Relaxed surfaces of SiWLi2N4 (I-4)

Miller indices refer to the conventional cell with roughly a = 4.7 Å, c = 8.0 Å. A slab's termination, or an adsorbate's site, needn't be the most stable one. Unless it was free, the lattice is the bulk crystal's, which may come from another functional.

A (101) slab (6 Li, 12 N, 3 Si and 3 W atoms), relaxed in r2SCAN with the first 8 atoms held:
24
Lattice="4.6624 0 0 -2.3312 4.796 0 0 0 26.2188" pbc="T T F"
N 1.23 3.847 11.445
Si 2.331 2.53 11.718
N 1.452 1.105 12.186
W 0 4.361 12.737
N -1.23 2.992 12.982
Li 0 1.397 13.756
N 0.88 4.705 14.336
Li 2.331 3.228 14.774
N 3.588 1.335 7.411
Si 4.463 0.086 8.049
N 1.457 3.382 8.106
W 2.338 1.849 8.638
N 1.151 0.412 8.956
Li -0.02 3.635 9.729
N 3.201 2.156 10.231
Li -0.007 0.715 10.86
N 1.202 1.584 15.423
Si 2.293 0.302 15.811
N -0.909 3.68 16.26
W -0.004 2.106 16.789
N 3.411 0.706 17.068
Li 2.14 3.881 17.555
N 0.943 2.386 18.266
Li 2.344 1.158 18.607

A (112) slab (8 Li, 16 N, 4 Si and 4 W atoms), relaxed in r2SCAN with the first 12 atoms held:
32
Lattice="5.3325 0 0 0 6.5936 0 0 0 25.2133" pbc="T T F"
Si 0 0 10.822
W 2.666 1.648 10.822
Li 0 3.297 10.822
Li 2.666 4.945 10.822
N 5.267 6.437 12.552
N 2.591 1.896 12.661
N 4.96 3.454 12.942
N 2.397 4.697 12.907
Li 3.294 0 13.413
Li 0.628 1.648 13.413
Si 3.294 3.297 13.413
W 0.628 4.945 13.413
Li 2.394 6.052 6.786
N 4.176 6.403 7.398
N 1.266 4.679 7.536
N 3.787 3.402 7.791
Li 4.421 1.551 8.247
W 4.821 4.953 8.164
Si 2.271 3.694 8.389
N 1.91 3.147 9.928
N 4.736 5.177 10.04
N 4.432 1.401 10.339
N 1.685 0.168 10.439
N 3.213 3.221 15.109
N 0.55 5.213 15.281
N 2.984 0.072 15.609
Si 1.338 0.084 15.676
N 0.503 1.498 15.709
Li 3.924 4.917 15.923
W 3.928 1.731 16.06
Li 1.472 3.252 16.154
N 3.643 2.189 17.671

A (213) slab (14 Li, 28 N, 7 Si and 7 W atoms), relaxed in r2SCAN with the first 22 atoms held:
56
Lattice="5.3325 0 0 2.0382 10.2242 0 0 0 27.4421" pbc="T T F"
W 5.961 4.127 11.546
N 2.591 7.746 11.717
Li 3.294 5.722 11.964
Li 5.961 7.316 12.382
N 4.96 9.182 12.383
N 0.359 0.17 12.665
N 3.228 1.942 12.763
Si 3.294 8.911 12.8
W 3.922 0.281 13.217
N 5.885 3.901 13.388
Li 1.256 1.876 13.635
Li 3.922 3.47 14.053
N 2.922 5.336 14.054
N 5.692 6.548 14.336
N 3.228 8.321 14.434
Si 1.256 5.065 14.471
W 3.922 6.659 14.889
N 3.847 0.055 15.059
Li 6.589 8.254 15.306
N 0.884 1.49 15.725
Li 3.922 9.849 15.724
N 3.653 2.702 16.007
Li 5.749 2.903 6.928
N 1.733 0.287 7.392
N 4.529 1.49 7.463
N 2.124 3.255 7.738
Si 0.224 0.345 8.028
W 2.76 1.65 8.133
Li 2.342 4.651 9.017
N 1.682 6.621 9.102
N 4.441 7.891 9.308
N 1.963 9.643 9.423
Si 5.491 6.708 9.767
W 2.688 7.986 9.872
N 2.679 1.379 10.018
Li 5.337 9.709 10.261
Li 0.734 1.021 10.802
N 4.988 2.795 10.802
N 2.396 4.018 11.017
Si 3.301 2.52 11.129
N 5.156 5.807 11.105
N 1.151 4.546 16.109
Si 4.569 1.246 16.17
W 1.863 2.823 16.605
Li 4.603 4.37 16.782
N 3.843 6.431 16.753
Li 1.863 5.988 17.31
Si 4.631 7.751 17.527
N 6.265 7.693 17.645
N 4.474 0.664 17.774
N 3.784 9.135 17.757
N 1.688 2.494 18.335
W 1.931 9.257 18.333
Li 2.623 0.653 18.56
Li 5.431 1.672 19.204
N 1.927 9.472 20.026
